Relaxed structures from a DFT study of the reaction O-H* + WF6 → O-WF5* + HF (first ligand exchange) on α-cristobalite SiO2(101) with 4.9 single silanols per nm²

They can include metastable forms and reference structures, such as a clean host or a free molecule. Learned potentials proposed many of the starting structures, and made any amorphous part.

A slab (F6H16O64Si32W), relaxed in r2SCAN+rVV10 with the first 40 atoms held:
119
Lattice="12.8567 0 0 -2.0524 12.6918 0 0 0 25" pbc="T T F"
H 7.08 2.814 6
H 3.353 5.987 6
H -0.375 9.16 6
H 8.755 12.333 6
H 1.73 0.184 6.474
H 10.859 3.357 6.474
H 7.132 6.53 6.474
H 3.405 9.703 6.474
O 5.86 1.102 7.332
O 2.133 4.275 7.332
O 11.262 7.448 7.332
O 7.535 10.621 7.332
Si 6.589 2.542 7.355
Si 2.862 5.715 7.355
Si -0.866 8.888 7.355
Si 8.264 12.061 7.355
Si 2.254 0.295 7.843
O 9.267 0.518 7.774
Si 11.383 3.467 7.843
O 5.539 3.691 7.774
Si 7.656 6.64 7.843
O 1.812 6.864 7.774
Si 3.929 9.813 7.843
O 10.941 10.037 7.774
O 0 2.816 7.898
O 9.129 5.989 7.898
O 5.402 9.162 7.898
O 1.675 12.335 7.898
Si 5.232 0.017 8.345
O 2.383 1.84 8.29
Si 1.505 3.19 8.345
O 11.512 5.013 8.29
Si 10.634 6.363 8.345
O 7.785 8.186 8.29
Si 6.907 9.536 8.345
O 4.058 11.358 8.29
O 7.806 2.577 8.414
O 4.078 5.75 8.414
O 0.351 8.923 8.414
O 9.481 12.096 8.414
Si 9.104 1.719 8.853
O 10.408 2.673 8.864
Si 5.378 4.892 8.854
O 6.68 5.848 8.863
Si 1.651 8.065 8.853
O 2.953 9.021 8.863
Si 10.781 11.238 8.852
O -0.774 12.194 8.864
O 5.251 0.666 9.819
O 1.522 3.828 9.826
O 10.651 7.005 9.823
O 6.919 10.175 9.826
O 8.901 1.149 10.351
O 5.191 4.317 10.353
O 1.462 7.492 10.352
O 10.594 10.664 10.35
O 9.199 5.335 11.237
O 1.752 11.696 11.24
Si 4.579 0.426 11.26
O 0.08 2.169 11.261
Si 0.855 3.591 11.271
Si 9.975 6.756 11.262
O 5.468 8.523 11.261
Si 6.253 9.939 11.273
O 3.558 1.632 11.593
O -0.164 4.8 11.603
O 8.948 7.957 11.595
O 5.241 11.151 11.612
Si 9.385 1.356 11.883
Si 5.661 4.53 11.891
Si 1.935 7.704 11.889
Si 11.07 10.867 11.885
O 10.859 0.748 12.105
O 7.132 3.922 12.145
O 3.403 7.09 12.142
O -0.31 10.272 12.131
O 9.505 2.919 12.267
O 5.778 6.095 12.262
O 2.059 9.271 12.259
O -1.683 12.43 12.273
O 5.745 0.46 12.381
Si 12.4 1.12 12.381
O 2.015 3.62 12.399
Si 8.679 4.3 12.381
O 11.136 6.786 12.389
Si 4.948 7.474 12.392
O 7.425 9.963 12.391
Si 1.235 10.652 12.376
Si 3.334 2.749 12.747
Si -0.397 5.928 12.745
Si 8.739 9.087 12.739
Si 5.005 12.282 12.75
O 8.344 0.568 12.841
O 4.607 3.742 12.835
O 0.874 6.925 12.832
O 10.03 10.057 12.822
O 8.912 4.988 13.84
O 1.46 11.337 13.838
O -0.26 1.784 13.858
O 5.158 8.141 13.86
H 0.64 1.748 14.209
O 2.985 2.021 14.161
H 9.819 4.948 14.175
O -0.754 5.216 14.166
H 6.061 8.14 14.206
O 8.392 8.386 14.168
H 2.363 11.288 14.182
O 4.622 11.591 14.172
H 3.371 1.153 14.324
H -0.337 4.372 14.364
H 8.797 7.534 14.36
H 5.101 10.805 14.45
F 8.615 11.882 14.571
F 6.791 10.451 15.728
F 8.888 0.336 16.08
W 8.055 11.675 16.306
F 9.27 10.321 16.545
F 11.353 0.205 16.875
F 7.466 11.438 18.032

A slab (F6H16O64Si32W), relaxed in r2SCAN+rVV10 with the first 40 atoms held:
119
Lattice="12.8567 0 0 -2.0524 12.6918 0 0 0 25" pbc="T T F"
H 7.08 2.814 6
H 3.353 5.987 6
H -0.375 9.16 6
H 8.755 12.333 6
H 1.73 0.184 6.474
H 10.859 3.357 6.474
H 7.132 6.53 6.474
H 3.405 9.703 6.474
O 5.86 1.102 7.332
O 2.133 4.275 7.332
O 11.262 7.448 7.332
O 7.535 10.621 7.332
Si 6.589 2.542 7.355
Si 2.862 5.715 7.355
Si -0.866 8.888 7.355
Si 8.264 12.061 7.355
Si 2.254 0.295 7.843
O 9.267 0.518 7.774
Si 11.383 3.467 7.843
O 5.539 3.691 7.774
Si 7.656 6.64 7.843
O 1.812 6.864 7.774
Si 3.929 9.813 7.843
O 10.941 10.037 7.774
O 0 2.816 7.898
O 9.129 5.989 7.898
O 5.402 9.162 7.898
O 1.675 12.335 7.898
Si 5.232 0.017 8.345
O 2.383 1.84 8.29
Si 1.505 3.19 8.345
O 11.512 5.013 8.29
Si 10.634 6.363 8.345
O 7.785 8.186 8.29
Si 6.907 9.536 8.345
O 4.058 11.358 8.29
O 7.806 2.577 8.414
O 4.078 5.75 8.414
O 0.351 8.923 8.414
O 9.481 12.096 8.414
Si 10.775 11.236 8.85
Si 9.107 1.72 8.852
O 10.408 2.675 8.864
Si 5.379 4.895 8.857
O 6.682 5.848 8.862
Si 1.649 8.066 8.854
O 2.954 9.019 8.864
O -0.775 12.187 8.865
O 5.24 0.627 9.841
O 1.533 3.816 9.831
O 10.662 7.003 9.823
O 6.951 10.186 9.817
O 10.524 10.651 10.331
O 8.924 1.146 10.353
O 5.198 4.357 10.371
O 1.448 7.505 10.356
O 9.253 5.295 11.229
O 5.516 8.463 11.175
Si 6.292 9.882 11.247
Si 4.586 0.377 11.295
O 0.122 2.117 11.252
Si 0.884 3.547 11.282
Si 10.009 6.727 11.267
O 1.727 11.668 11.28
O -0.147 4.742 11.626
O 8.967 7.908 11.618
O 5.24 11.061 11.601
O 3.614 1.607 11.661
Si 9.426 1.334 11.883
Si 5.682 4.546 11.908
Si 1.934 7.69 11.89
Si 11.051 10.812 11.852
O -0.339 10.158 11.974
O 10.896 0.723 12.111
O 7.158 3.938 12.129
O 3.419 7.092 12.085
O 9.514 2.888 12.297
O 5.788 6.105 12.339
Si 4.955 7.484 12.348
O 2.044 9.245 12.32
O -1.652 12.368 12.255
O 5.78 0.358 12.396
Si 12.449 1.068 12.378
O 2.044 3.576 12.407
Si 8.709 4.285 12.383
O 11.176 6.755 12.385
O 7.435 9.909 12.384
Si 1.162 10.601 12.372
Si 5.065 12.223 12.702
O 8.379 0.513 12.816
Si 3.376 2.743 12.796
O 4.643 3.747 12.849
Si -0.37 5.883 12.756
O 0.911 6.867 12.835
Si 8.749 9.039 12.761
O 10.024 10.03 12.828
O -0.193 1.73 13.848
O 8.933 4.99 13.834
O 5.124 8.301 13.76
O 1.223 11.305 13.823
H 4.885 10.408 14.054
O 4.874 11.382 14.138
H 0.687 1.634 14.234
O 3.044 2.083 14.237
H 9.828 4.927 14.196
O -0.737 5.194 14.184
H 5.972 8.2 14.214
O 8.393 8.337 14.181
H 8.744 7.456 14.349
H -0.295 4.371 14.416
H 1.743 10.919 14.537
H 3.662 1.442 14.608
F 5.401 0.433 15.217
F 7.735 0.425 15.735
F 3.126 10.604 15.748
F 5.442 10.433 16.339
W 4.363 11.939 16.269
F 2.966 12.296 17.422
F 5.209 12.23 17.885

A slab (F6H16O64Si32W), relaxed in r2SCAN+rVV10 with the first 40 atoms held:
119
Lattice="12.8567 0 0 -2.0524 12.6918 0 0 0 25" pbc="T T F"
H 7.08 2.814 6
H 3.353 5.987 6
H -0.375 9.16 6
H 8.755 12.333 6
H 1.73 0.184 6.474
H 10.859 3.357 6.474
H 7.132 6.53 6.474
H 3.405 9.703 6.474
O 5.86 1.102 7.332
O 2.133 4.275 7.332
O 11.262 7.448 7.332
O 7.535 10.621 7.332
Si 6.589 2.542 7.355
Si 2.862 5.715 7.355
Si -0.866 8.888 7.355
Si 8.264 12.061 7.355
Si 2.254 0.295 7.843
O 9.267 0.518 7.774
Si 11.383 3.467 7.843
O 5.539 3.691 7.774
Si 7.656 6.64 7.843
O 1.812 6.864 7.774
Si 3.929 9.813 7.843
O 10.941 10.037 7.774
O 0 2.816 7.898
O 9.129 5.989 7.898
O 5.402 9.162 7.898
O 1.675 12.335 7.898
Si 5.232 0.017 8.345
O 2.383 1.84 8.29
Si 1.505 3.19 8.345
O 11.512 5.013 8.29
Si 10.634 6.363 8.345
O 7.785 8.186 8.29
Si 6.907 9.536 8.345
O 4.058 11.358 8.29
O 7.806 2.577 8.414
O 4.078 5.75 8.414
O 0.351 8.923 8.414
O 9.481 12.096 8.414
Si 1.645 8.064 8.847
Si 9.106 1.719 8.855
O 10.407 2.675 8.863
Si 5.377 4.893 8.856
O 6.681 5.846 8.864
O 2.954 9.014 8.867
Si 10.782 11.239 8.851
O -0.773 12.195 8.862
O 5.26 0.653 9.826
O 1.538 3.837 9.819
O 10.643 7.005 9.823
O 6.943 10.148 9.838
O 1.399 7.48 10.332
O 8.92 1.149 10.356
O 5.175 4.343 10.363
O 10.606 10.671 10.352
O 0.08 2.155 11.206
O 1.805 11.639 11.241
Si 4.609 0.382 11.272
Si 0.862 3.571 11.254
O 9.213 5.34 11.261
Si 9.991 6.762 11.276
O 5.513 8.484 11.281
Si 6.303 9.9 11.295
O 3.571 1.569 11.621
O -0.165 4.766 11.595
O 8.98 7.967 11.631
O 5.282 11.111 11.617
Si 9.398 1.355 11.892
Si 5.649 4.521 11.904
Si 1.913 7.649 11.853
Si 11.092 10.889 11.882
O 3.385 7.007 12.001
O 10.876 0.753 12.13
O 7.127 3.919 12.116
O -0.293 10.272 12.121
O 9.5 2.919 12.278
O 5.743 6.075 12.348
O 2.056 9.204 12.265
O -1.642 12.455 12.258
O 5.772 0.408 12.396
Si 12.422 1.132 12.361
O 2.022 3.578 12.381
Si 8.668 4.299 12.386
O 11.175 6.78 12.377
Si 4.895 7.449 12.358
O 7.45 9.911 12.432
Si 1.259 10.605 12.371
Si 3.336 2.709 12.749
Si -0.393 5.885 12.745
O 8.359 0.553 12.84
O 4.609 3.701 12.837
O 0.905 6.853 12.838
Si 8.805 9.089 12.796
O 10.041 10.127 12.833
Si 5.044 12.24 12.755
O -0.208 1.843 13.813
O 4.998 8.222 13.791
O 1.498 11.271 13.843
O 8.832 4.978 13.855
H 0.695 1.796 14.158
O 2.97 2.007 14.174
H 9.732 5.049 14.197
O -0.758 5.167 14.158
H 2.416 11.268 14.151
O 4.694 11.517 14.173
H -0.431 4.271 14.301
H 8.328 7.535 14.328
O 8.717 8.412 14.259
H 5.112 10.663 14.331
H 3.351 1.141 14.356
H 4.404 7.95 14.495
F -0.097 8.707 14.835
F 2.479 8.716 15.336
F 1.087 6.66 15.988
W 0.931 8.456 16.331
F 0.868 10.254 16.694
F -0.577 8.153 17.326
F 1.967 8.233 17.837

A slab (F6H16O64Si32W), relaxed in r2SCAN+rVV10 with the first 40 atoms held:
119
Lattice="12.8567 0 0 -2.0524 12.6918 0 0 0 25" pbc="T T F"
H 7.08 2.814 6
H 3.353 5.987 6
H -0.375 9.16 6
H 8.755 12.333 6
H 1.73 0.184 6.474
H 10.859 3.357 6.474
H 7.132 6.53 6.474
H 3.405 9.703 6.474
O 5.86 1.102 7.332
O 2.133 4.275 7.332
O 11.262 7.448 7.332
O 7.535 10.621 7.332
Si 6.589 2.542 7.355
Si 2.862 5.715 7.355
Si -0.866 8.888 7.355
Si 8.264 12.061 7.355
Si 2.254 0.294 7.843
O 9.266 0.518 7.774
Si 11.383 3.467 7.843
O 5.539 3.691 7.774
Si 7.656 6.64 7.843
O 1.812 6.864 7.774
Si 3.929 9.813 7.843
O 10.942 10.037 7.774
O 0 2.816 7.898
O 9.129 5.989 7.898
O 5.402 9.162 7.898
O 1.675 12.335 7.898
Si 5.232 0.017 8.345
O 2.383 1.84 8.29
Si 1.505 3.19 8.345
O 11.512 5.013 8.29
Si 10.634 6.363 8.345
O 7.785 8.186 8.29
Si 6.907 9.536 8.345
O 4.058 11.358 8.29
O 7.806 2.577 8.414
O 4.078 5.75 8.414
O 0.351 8.923 8.414
O 9.48 12.096 8.414
Si 9.105 1.718 8.853
O 10.406 2.675 8.864
Si 5.378 4.892 8.853
O 6.679 5.848 8.863
Si 1.652 8.065 8.851
O 2.952 9.022 8.863
Si 10.781 11.238 8.853
O -0.775 12.196 8.863
O 5.248 0.665 9.822
O 1.516 3.835 9.823
O 10.629 7.001 9.829
O 6.922 10.187 9.818
O 8.919 1.126 10.345
O 1.467 7.486 10.347
O 5.189 4.315 10.35
O 10.61 10.661 10.353
O 0.036 2.199 11.244
O 5.459 8.535 11.24
O 1.728 11.714 11.245
Si 4.569 0.438 11.262
Si 0.833 3.608 11.263
O 9.179 5.378 11.297
Si 9.968 6.791 11.285
Si 6.239 9.954 11.255
O 3.558 1.652 11.591
O -0.178 4.822 11.594
O 8.967 8.014 11.622
O 5.22 11.165 11.579
Si 9.385 1.355 11.88
Si 5.66 4.535 11.886
Si 1.942 7.708 11.881
Si 11.075 10.899 11.888
O 10.854 0.744 12.148
O 7.123 3.913 12.144
O 3.412 7.103 12.142
O 9.505 2.925 12.218
O 5.787 6.105 12.241
O 2.058 9.279 12.233
O -0.317 10.287 12.177
O -1.662 12.469 12.231
O 5.727 0.458 12.392
Si 12.398 1.142 12.377
O 1.992 3.625 12.393
Si 8.669 4.295 12.4
O 11.147 6.824 12.396
Si 4.959 7.482 12.375
O 7.398 9.99 12.381
Si 1.237 10.659 12.38
Si 3.322 2.772 12.741
Si -0.395 5.947 12.742
Si 4.998 12.282 12.734
O 8.325 0.58 12.828
O 4.591 3.769 12.831
O 0.89 6.923 12.823
Si 8.728 9.152 12.754
O 10.011 10.133 12.836
O -0.225 1.805 13.847
O 5.195 8.155 13.84
O 1.501 11.325 13.847
O 8.876 4.896 13.892
H 2.422 11.312 14.146
O 4.637 11.553 14.146
H 0.68 1.758 14.182
O 2.971 2.053 14.16
H 9.786 4.945 14.211
O -0.743 5.243 14.169
H 6.092 8.083 14.194
O 8.352 8.502 14.195
H 5.059 10.709 14.338
H 3.428 1.234 14.376
H -0.328 4.397 14.367
H 9.031 8.031 14.686
F 0.382 8.842 14.907
F -1.181 10.941 15.139
F 10.815 8.539 15.713
W -0.615 9.593 16.249
F 0.813 10.611 16.783
F -0.082 8.259 17.395
F -1.657 10.293 17.593

A slab (F5H15O64Si32W), relaxed in r2SCAN+rVV10 with the first 40 atoms held:
117
Lattice="12.8567 0 0 -2.0524 12.6918 0 0 0 25" pbc="T T F"
H 7.08 2.814 6
H 3.353 5.987 6
H -0.375 9.16 6
H 8.755 12.333 6
H 1.73 0.184 6.474
H 10.859 3.357 6.474
H 7.132 6.53 6.474
H 3.405 9.703 6.474
O 5.86 1.102 7.332
O 2.133 4.275 7.332
O 11.262 7.448 7.332
O 7.535 10.621 7.332
Si 6.589 2.542 7.355
Si 2.862 5.715 7.355
Si -0.866 8.888 7.355
Si 8.264 12.061 7.355
Si 2.254 0.295 7.843
O 9.267 0.518 7.774
Si 11.383 3.467 7.843
O 5.539 3.691 7.774
Si 7.656 6.64 7.843
O 1.812 6.864 7.774
Si 3.929 9.813 7.843
O 10.941 10.037 7.774
O 0 2.816 7.898
O 9.129 5.989 7.898
O 5.402 9.162 7.898
O 1.675 12.335 7.898
Si 5.232 0.017 8.345
O 2.383 1.84 8.29
Si 1.505 3.19 8.345
O 11.512 5.013 8.29
Si 10.634 6.363 8.345
O 7.785 8.186 8.29
Si 6.907 9.536 8.345
O 4.058 11.358 8.29
O 7.806 2.577 8.414
O 4.078 5.75 8.414
O 0.351 8.923 8.414
O 9.481 12.096 8.414
Si 10.774 11.238 8.848
Si 9.107 1.72 8.853
O 10.409 2.675 8.863
Si 5.38 4.894 8.852
O 6.681 5.849 8.862
Si 1.65 8.063 8.851
O 2.949 9.024 8.865
O -0.771 12.185 8.867
O 5.233 0.624 9.846
O 1.529 3.819 9.827
O 10.675 7.013 9.818
O 6.934 10.186 9.818
O 1.463 7.478 10.346
O 10.528 10.669 10.339
O 8.921 1.153 10.352
O 5.204 4.328 10.354
O 9.255 5.311 11.21
O 5.464 8.526 11.211
Si 4.622 0.43 11.325
O 0.141 2.12 11.273
Si 0.886 3.558 11.28
Si 10.014 6.741 11.258
Si 6.266 9.934 11.26
O 1.738 11.72 11.354
O -0.156 4.747 11.613
O 8.975 7.926 11.598
O 5.258 11.141 11.613
O 3.631 1.652 11.678
Si 9.424 1.348 11.882
Si 5.71 4.558 11.877
Si 1.948 7.657 11.88
Si 11.029 10.826 11.866
O -0.352 10.168 11.994
O 10.898 0.726 12.085
O 7.177 3.933 12.108
O 3.43 7.075 12.113
O 5.835 6.127 12.239
O 9.551 2.911 12.273
O 2.045 9.233 12.26
Si 1.164 10.57 12.313
O -1.654 12.373 12.299
O 5.794 0.413 12.431
Si 12.44 1.079 12.392
O 2.056 3.624 12.39
Si 8.725 4.293 12.362
O 11.176 6.764 12.383
Si 4.97 7.484 12.356
O 7.431 9.921 12.38
Si 8.734 9.041 12.75
O 8.38 0.575 12.836
Si 3.393 2.81 12.795
O 4.665 3.805 12.847
Si -0.375 5.881 12.751
O 0.908 6.867 12.83
O 10.015 10.031 12.838
Si 5.074 12.246 12.79
O 8.939 5.007 13.813
O 5.161 8.186 13.813
O -0.229 1.753 13.859
O 1.248 11.139 13.863
H 9.829 4.941 14.184
O -0.734 5.178 14.173
H 6.054 8.162 14.183
O 8.376 8.311 14.157
O 4.874 11.54 14.227
O 3.057 2.192 14.251
H 8.708 7.416 14.293
H 4.883 10.579 14.282
H 0.568 1.522 14.351
H -0.326 4.327 14.368
H 3.735 1.731 14.755
F -0.309 12.471 15.535
F 4.305 0.135 15.673
W 1.147 11.327 15.686
F 0.001 9.889 15.805
F 2.613 10.242 15.938
F 1.02 11.491 17.523

A slab (F5H15O64Si32W), relaxed in r2SCAN+rVV10 with the first 40 atoms held:
117
Lattice="12.8567 0 0 -2.0524 12.6918 0 0 0 25" pbc="T T F"
H 7.08 2.814 6
H 3.353 5.987 6
H -0.375 9.16 6
H 8.755 12.333 6
H 1.73 0.184 6.474
H 10.859 3.357 6.474
H 7.132 6.53 6.474
H 3.405 9.703 6.474
O 5.86 1.102 7.332
O 2.133 4.275 7.332
O 11.262 7.448 7.332
O 7.535 10.621 7.332
Si 6.589 2.542 7.355
Si 2.862 5.715 7.355
Si -0.866 8.888 7.355
Si 8.264 12.061 7.355
Si 2.254 0.295 7.843
O 9.267 0.518 7.774
Si 11.383 3.467 7.843
O 5.539 3.691 7.774
Si 7.656 6.64 7.843
O 1.812 6.864 7.774
Si 3.929 9.813 7.843
O 10.941 10.037 7.774
O 0 2.816 7.898
O 9.129 5.989 7.898
O 5.402 9.162 7.898
O 1.675 12.335 7.898
Si 5.232 0.017 8.345
O 2.383 1.84 8.29
Si 1.505 3.19 8.345
O 11.512 5.013 8.29
Si 10.634 6.363 8.345
O 7.785 8.186 8.29
Si 6.907 9.536 8.345
O 4.058 11.358 8.29
O 7.806 2.577 8.414
O 4.078 5.75 8.414
O 0.351 8.923 8.414
O 9.481 12.096 8.414
Si 1.648 8.063 8.848
Si 10.776 11.239 8.844
Si 9.108 1.719 8.852
O 10.408 2.676 8.863
Si 5.379 4.893 8.853
O 6.68 5.848 8.862
O 2.948 9.023 8.866
O -0.77 12.186 8.867
O 5.242 0.627 9.845
O 1.542 3.83 9.822
O 10.654 7.011 9.822
O 6.944 10.169 9.826
O 8.935 1.135 10.348
O 1.44 7.479 10.34
O 10.542 10.666 10.332
O 5.196 4.326 10.353
Si 4.654 0.417 11.329
O 0.169 2.122 11.254
Si 0.909 3.561 11.277
O 9.277 5.331 11.275
Si 10.033 6.76 11.289
O 5.494 8.524 11.269
Si 6.316 9.919 11.286
O 1.819 11.682 11.369
O -0.136 4.738 11.628
O 5.304 11.132 11.628
O 3.638 1.608 11.703
O 9.008 7.951 11.653
Si 11.086 10.835 11.841
Si 9.471 1.345 11.864
Si 5.731 4.53 11.871
Si 1.976 7.618 11.858
O -0.299 10.158 11.94
O 3.456 7.011 12.011
O 10.943 0.712 12.06
O 7.195 3.885 12.051
O 9.591 2.907 12.236
O 5.854 6.091 12.265
O 2.096 9.191 12.27
Si 1.214 10.527 12.298
O -1.58 12.385 12.257
O 5.844 0.426 12.422
Si 12.484 1.071 12.368
O 2.085 3.611 12.383
Si 8.73 4.268 12.375
O 11.231 6.784 12.374
Si 4.978 7.441 12.363
O 7.481 9.919 12.399
O 8.436 0.575 12.843
Si 3.411 2.79 12.799
O 4.699 3.76 12.847
Si -0.347 5.88 12.762
O 0.959 6.84 12.838
Si 8.809 9.081 12.806
O 10.086 10.077 12.843
Si 5.125 12.26 12.769
O -0.196 1.727 13.845
O 8.833 4.883 13.868
O 5.18 8.022 13.863
O 1.256 11.079 13.863
H 4.93 8.93 14.068
H 9.709 5.072 14.224
O -0.707 5.196 14.189
O 4.923 11.436 14.156
H 0.627 1.543 14.312
O 3.065 2.189 14.262
O 8.681 8.445 14.28
H -0.335 4.329 14.381
H 7.909 7.904 14.47
H 3.747 1.738 14.767
H 4.785 11.913 14.977
F 4.457 0.062 15.577
F -0.186 12.499 15.572
W 1.219 11.298 15.677
F 0.055 9.895 15.888
F 2.682 10.193 15.899
F 1.2 11.525 17.514

A slab (F5H15O64Si32W), relaxed in r2SCAN+rVV10 with the first 40 atoms held:
117
Lattice="12.8567 0 0 -2.0524 12.6918 0 0 0 25" pbc="T T F"
H 7.08 2.814 6
H 3.353 5.987 6
H -0.375 9.16 6
H 8.755 12.333 6
H 1.73 0.184 6.474
H 10.859 3.357 6.474
H 7.132 6.53 6.474
H 3.405 9.703 6.474
O 5.86 1.102 7.332
O 2.133 4.275 7.332
O 11.262 7.448 7.332
O 7.535 10.621 7.332
Si 6.589 2.542 7.355
Si 2.862 5.715 7.355
Si -0.866 8.888 7.355
Si 8.264 12.061 7.355
Si 2.254 0.295 7.843
O 9.267 0.518 7.774
Si 11.383 3.467 7.843
O 5.539 3.691 7.774
Si 7.656 6.64 7.843
O 1.812 6.864 7.774
Si 3.929 9.813 7.843
O 10.941 10.037 7.774
O 0 2.816 7.898
O 9.129 5.989 7.898
O 5.402 9.162 7.898
O 1.675 12.335 7.898
Si 5.232 0.017 8.345
O 2.383 1.84 8.29
Si 1.505 3.19 8.345
O 11.512 5.013 8.29
Si 10.634 6.363 8.345
O 7.785 8.186 8.29
Si 6.907 9.536 8.345
O 4.058 11.358 8.29
O 7.806 2.577 8.414
O 4.078 5.75 8.414
O 0.351 8.923 8.414
O 9.481 12.096 8.414
Si 1.646 8.063 8.846
Si 10.776 11.239 8.845
Si 9.107 1.72 8.854
O 10.409 2.674 8.862
Si 5.379 4.895 8.853
O 6.681 5.849 8.863
O 2.95 9.019 8.868
O -0.77 12.186 8.866
O 5.241 0.625 9.845
O 1.545 3.824 9.824
O 10.675 7.015 9.817
O 6.943 10.154 9.834
O 1.412 7.471 10.331
O 10.541 10.668 10.335
O 8.924 1.155 10.355
O 5.199 4.342 10.361
O 0.17 2.102 11.247
O 9.277 5.3 11.209
Si 4.656 0.402 11.33
Si 0.908 3.541 11.274
Si 10.031 6.732 11.264
O 5.486 8.515 11.271
Si 6.316 9.909 11.298
O 1.815 11.669 11.354
O -0.145 4.715 11.618
O 8.993 7.909 11.627
O 5.314 11.124 11.644
O 3.634 1.593 11.701
Si 1.942 7.609 11.85
Si 9.448 1.344 11.879
Si 5.713 4.538 11.886
Si 11.068 10.826 11.852
O 3.421 6.987 11.983
O -0.312 10.164 11.958
O 10.926 0.721 12.059
O 7.188 3.925 12.085
O 9.568 2.906 12.278
O 5.811 6.097 12.314
Si 4.928 7.448 12.346
O 2.068 9.176 12.263
Si 1.208 10.527 12.301
O -1.612 12.373 12.285
O 5.84 0.414 12.422
Si 12.468 1.069 12.371
O 2.079 3.596 12.385
Si 8.734 4.284 12.356
O 11.205 6.744 12.376
O 7.48 9.885 12.414
O 8.422 0.566 12.848
Si 3.402 2.768 12.802
O 4.685 3.75 12.849
Si -0.363 5.848 12.755
O 0.933 6.821 12.833
Si 8.803 9.026 12.793
O 10.062 10.046 12.831
Si 5.111 12.244 12.802
O -0.209 1.753 13.836
O 8.912 5.003 13.809
O 5.026 8.209 13.783
O 1.279 11.094 13.854
H 9.801 4.978 14.188
O -0.725 5.143 14.174
O 8.642 8.326 14.237
O 4.861 11.553 14.239
H 0.579 1.511 14.338
O 3.059 2.173 14.265
H -0.356 4.269 14.345
H 8.593 7.364 14.262
H 5.06 10.617 14.336
H 4.933 7.7 14.591
H 3.729 1.692 14.764
F -0.292 12.415 15.528
F 4.318 0.095 15.664
W 1.169 11.278 15.674
F 0.031 9.835 15.793
F 2.639 10.194 15.93
F 1.047 11.438 17.514

A slab (F5H15O64Si32W), relaxed in r2SCAN+rVV10 with the first 40 atoms held:
117
Lattice="12.8567 0 0 -2.0524 12.6918 0 0 0 25" pbc="T T F"
H 7.08 2.814 6
H 3.353 5.987 6
H -0.375 9.16 6
H 8.755 12.333 6
H 1.73 0.184 6.474
H 10.859 3.357 6.474
H 7.132 6.53 6.474
H 3.405 9.703 6.474
O 5.86 1.102 7.332
O 2.133 4.275 7.332
O 11.262 7.448 7.332
O 7.535 10.621 7.332
Si 6.589 2.542 7.355
Si 2.862 5.715 7.355
Si -0.866 8.888 7.355
Si 8.264 12.061 7.355
Si 2.254 0.294 7.843
O 9.266 0.518 7.774
Si 11.383 3.467 7.843
O 5.539 3.691 7.774
Si 7.656 6.64 7.843
O 1.812 6.864 7.774
Si 3.929 9.813 7.843
O 10.942 10.037 7.774
O 0 2.816 7.898
O 9.129 5.989 7.898
O 5.402 9.162 7.898
O 1.675 12.335 7.898
Si 5.232 0.017 8.345
O 2.383 1.84 8.29
Si 1.505 3.19 8.345
O 11.512 5.013 8.29
Si 10.634 6.363 8.345
O 7.785 8.186 8.29
Si 6.907 9.536 8.345
O 4.058 11.358 8.29
O 7.806 2.577 8.414
O 4.078 5.75 8.414
O 0.351 8.923 8.414
O 9.48 12.096 8.414
Si 9.109 1.722 8.847
Si 10.775 11.236 8.849
O 10.409 2.678 8.864
Si 5.378 4.892 8.854
O 6.679 5.849 8.863
Si 1.649 8.065 8.854
O 2.952 9.021 8.864
O -0.774 12.188 8.866
O 5.247 0.638 9.836
O 1.538 3.828 9.826
O 10.668 7.016 9.817
O 6.91 10.172 9.831
O 8.945 1.145 10.348
O 10.529 10.654 10.333
O 5.203 4.308 10.35
O 1.456 7.492 10.352
O 9.218 5.343 11.212
Si 4.589 0.4 11.288
O 0.145 2.129 11.25
Si 0.894 3.565 11.278
Si 10.005 6.757 11.259
O 5.502 8.509 11.294
Si 6.29 9.917 11.295
O 1.756 11.677 11.283
O 3.592 1.612 11.645
O -0.146 4.751 11.623
O 8.984 7.955 11.609
O 5.273 11.127 11.666
Si 11.075 10.821 11.847
Si 9.469 1.38 11.862
Si 5.701 4.517 11.88
Si 1.95 7.672 11.886
O -0.316 10.161 11.958
O 10.923 0.741 12.114
O 7.176 3.901 12.107
O 3.424 7.055 12.089
O 9.581 2.942 12.233
O -1.622 12.379 12.241
O 5.815 6.08 12.254
O 2.06 9.232 12.299
Si 1.191 10.592 12.35
O 5.78 0.425 12.395
Si 12.48 1.078 12.376
O 2.057 3.603 12.403
Si 8.717 4.302 12.354
O 11.169 6.76 12.381
Si 4.958 7.442 12.399
O 7.47 9.959 12.395
Si 5.088 12.327 12.714
O 8.4 0.619 12.817
Si 3.379 2.752 12.783
O 4.665 3.729 12.839
Si -0.374 5.893 12.752
O 0.908 6.874 12.833
Si 8.772 9.072 12.765
O 10.058 10.051 12.841
O -0.155 1.729 13.849
O 8.932 4.985 13.817
O 1.292 11.302 13.802
O 5.087 8.072 13.884
H 0.74 1.666 14.21
O 3.034 2.087 14.222
H 9.83 4.93 14.174
O -0.747 5.207 14.18
O 8.424 8.362 14.182
O 4.896 11.691 14.229
H 8.76 7.473 14.338
H 5.969 8.177 14.26
H -0.283 4.403 14.433
H 3.637 1.437 14.601
H 1.557 10.771 14.559
F 5.184 0.275 15.657
F 3.098 10.367 15.734
W 4.42 11.655 15.997
F 7.723 0.249 16.408
F 5.602 10.307 16.399
F 3.885 11.742 17.768
